Relaxed surfaces of AcPd2Ga2 (I4/mmm)

Miller indices refer to the conventional cell with roughly a = 4.4 Å, c = 10.5 Å. A slab's termination, or an adsorbate's site, needn't be the most stable one. Unless it was free, the lattice is the bulk crystal's, which may come from another functional.

A (001) slab (2 Ac, 4 Ga and 4 Pd atoms), relaxed in RPBE with the first 6 atoms held:
10
Lattice="4.6306 0 0 0 4.6306 0 0 0 24.5777" pbc="T T F"
Ac 0 0 6.966
Ga 2.315 2.315 7.896
Pd 2.315 0 9.189
Pd 0 2.315 9.189
Ga 0 0 10.35
Ac 2.315 2.315 11.727
Ga 0 0 13.113
Pd 2.315 0 14.242
Pd 0 2.315 14.242
Ga 2.315 2.315 15.314

A (001) slab (2 Ac, 4 Ga and 4 Pd atoms), relaxed in RPBE with the first 6 atoms held:
10
Lattice="4.6306 0 0 0 4.6306 0 0 0 24.5777" pbc="T T F"
Ga 2.315 2.315 6.767
Pd 2.315 0 7.843
Pd 0 2.315 7.843
Ga 0 0 8.973
Ac 2.315 2.315 10.35
Ga 0 0 11.727
Pd 2.315 0 12.976
Pd 0 2.315 12.976
Ga 2.315 2.315 14.245
Ac 0 0 15.163

A (001) slab with H added as an adsorbate (4 Ac, 8 Ga, 1 H and 8 Pd atoms), relaxed in RPBE with the first 12 atoms held:
21
Lattice="4.6306 4.6306 0 -4.6306 4.6306 0 0 0 24.5777" pbc="T T F"
Ga -2.315 2.315 6.767
Ga 2.315 2.315 6.767
Pd 0 2.315 7.843
Pd -2.315 4.631 7.843
Pd 2.315 4.631 7.843
Pd 0 6.946 7.843
Ga 0 0 8.973
Ga 0 4.631 8.973
Ac -2.315 2.315 10.35
Ac 2.315 2.315 10.35
Ga 0 0 11.727
Ga 0 4.631 11.727
Pd 0.01 6.946 12.913
Pd 0.011 2.315 12.954
Pd -2.315 4.623 13.005
Pd 2.316 4.623 13.005
Ga -2.207 6.939 14.233
Ga 2.227 6.939 14.233
Ac 0.008 0.243 15.299
Ac 0.008 4.375 15.3
H 0.012 2.309 16.675

A (001) slab with CO added as an adsorbate (4 Ac, 1 C, 8 Ga, 1 O and 8 Pd atoms), relaxed in RPBE with the first 12 atoms held:
22
Lattice="4.6306 4.6306 0 -4.6306 4.6306 0 0 0 24.5777" pbc="T T F"
Ga -2.315 2.315 6.767
Ga 2.315 2.315 6.767
Pd 0 2.315 7.843
Pd -2.315 4.631 7.843
Pd 2.315 4.631 7.843
Pd 0 6.946 7.843
Ga 0 0 8.973
Ga 0 4.631 8.973
Ac -2.315 2.315 10.35
Ac 2.315 2.315 10.35
Ga 0 0 11.727
Ga 0 4.631 11.727
Pd 2.307 4.365 12.897
Pd -0.208 6.945 12.89
Pd -0.067 2.347 13.018
Pd -2.31 4.562 12.956
Ga 2.176 6.715 13.896
Ga 2.187 2.203 14.303
Ac 0.018 9.034 15.292
Ac -0.014 4.764 15.361
C 1.493 6.756 16.037
O -2.631 3.217 16.541

A (001) slab with CO added as an adsorbate (4 Ac, 1 C, 8 Ga, 1 O and 8 Pd atoms), relaxed in RPBE with the first 12 atoms held:
22
Lattice="4.6306 4.6306 0 -4.6306 4.6306 0 0 0 24.5777" pbc="T T F"
Ga -2.315 2.315 6.767
Ga 2.315 2.315 6.767
Pd 0 2.315 7.843
Pd -2.315 4.631 7.843
Pd 2.315 4.631 7.843
Pd 0 6.946 7.843
Ga 0 0 8.973
Ga 0 4.631 8.973
Ac -2.315 2.315 10.35
Ac 2.315 2.315 10.35
Ga 0 0 11.727
Ga 0 4.631 11.727
Pd 2.325 4.895 12.915
Pd 0.265 6.955 12.915
Pd 0.043 2.291 12.996
Pd -2.339 4.674 12.996
Ga 2.503 2.503 13.814
Ga -2.198 2.432 14.379
Ac 0.093 4.724 15.209
Ac 4.559 4.559 15.386
C 2.712 2.712 16.068
O 1.887 1.887 16.56

A (001) slab (4 Ac, 8 Ga and 8 Pd atoms), relaxed in RPBE with the first 12 atoms held:
20
Lattice="4.6306 4.6306 0 -4.6306 4.6306 0 0 0 24.5777" pbc="T T F"
Ga -2.315 2.315 6.767
Ga 2.315 2.315 6.767
Pd 0 2.315 7.843
Pd -2.315 4.631 7.843
Pd 2.315 4.631 7.843
Pd 0 6.946 7.843
Ga 0 0 8.973
Ga 0 4.631 8.973
Ac -2.315 2.315 10.35
Ac 2.315 2.315 10.35
Ga 0 0 11.727
Ga 0 4.631 11.727
Pd 0.015 2.317 12.994
Pd -2.317 4.617 12.995
Pd 2.314 4.612 12.995
Pd 0.01 6.948 12.995
Ga -2.304 6.933 14.295
Ga 2.324 6.932 14.285
Ac 0.007 4.62 15.196
Ac 0.007 9.253 15.197
